Relaxed point defects in Ga2O3 (C2/m)

Each is one defect in a periodic cell, named by the atoms that it adds and removes. Nearby atoms may have rearranged, and its site needn't be the most stable one. Unless it was free, the lattice is the bulk crystal's, which may come from another functional.

Fe in place of one Ga atom (FeGa31O48, charge +2, atomic moments summing to 2.9 μB), loosely relaxed in r2SCAN:
80
Lattice="7.5167 1.5195 -5.6365 -6.1286 7.5976 -0.0029 4.7404 7.5976 5.6423" pbc="T T T"
O 3.447 6.115 -5.283
Ga 5.305 3.03 -4.597
Ga 5.311 6.028 -4.632
O 7.216 3.035 -4.27
O 1.09 7.604 -4.263
Ga 8.203 4.558 -3.977
Ga 2.082 6.08 -3.985
Ga 2.065 9.118 -3.944
O 5.015 7.721 -3.488
O 4.933 1.515 -3.429
O 4.944 4.566 -3.443
O 2.589 3.039 -2.193
O 2.597 6.093 -2.217
O 8.672 7.603 -2.217
O 2.593 9.125 -2.197
O 2.571 12.147 -2.214
Ga 5.417 4.551 -1.669
Ga -0.673 6.082 -1.675
Ga -0.688 9.095 -1.678
Ga 5.442 7.609 -1.619
Ga 5.435 10.618 -1.611
O 0.3 4.557 -1.358
O 6.415 6.08 -1.425
O 6.44 9.115 -1.391
O 0.275 10.625 -1.367
O 6.414 12.147 -1.411
O 0.31 7.594 -1.343
Ga 2.189 1.532 -1.065
Ga 2.213 4.574 -1.059
Ga 8.332 6.076 -1.045
Ga 2.221 7.601 -1.048
Ga 8.346 9.112 -1.031
Ga 2.193 10.639 -1.037
O 4.085 4.557 -0.355
O 4.094 7.6 -0.354
O 4.083 10.628 -0.354
O -2.026 6.166 -0.316
O -2.028 9.025 -0.309
O 10.214 9.116 -0.348
O 4.083 13.675 -0.348
O 8.164 10.649 0.347
O 2.025 12.151 0.346
O 2.06 3 0.373
O 2.029 6.083 0.352
O -4.014 7.595 0.428
O 8.155 7.592 0.354
O 2.023 9.103 0.356
Fe -2.191 7.595 1.025
Ga -2.202 10.683 1.022
Ga 3.915 15.193 1.041
Ga 3.922 6.083 1.063
Ga 3.922 9.117 1.066
Ga 3.917 12.156 1.05
O -0.37 7.594 1.344
O -0.321 4.561 1.354
O 5.829 6.078 1.376
O 5.837 9.121 1.377
O -0.323 10.634 1.376
O 5.836 12.157 1.37
Ga 0.704 6.056 1.653
Ga 6.828 7.599 1.673
Ga 0.7 9.136 1.653
Ga 6.837 10.639 1.668
Ga 0.699 12.159 1.659
O 3.55 4.548 2.212
O 3.558 7.595 2.209
O -2.501 8.986 2.154
O 3.56 10.637 2.205
O 3.557 13.678 2.214
O 1.158 9.095 3.416
O 1.188 12.15 3.436
O 1.163 15.194 3.462
Ga 4.029 7.596 3.98
Ga 4.049 10.629 3.969
Ga -2.103 12.16 3.984
O 5.039 9.107 4.291
O -1.097 13.677 4.287
Ga 0.815 10.618 4.574
Ga 0.798 13.657 4.566
O 2.7 10.639 5.266
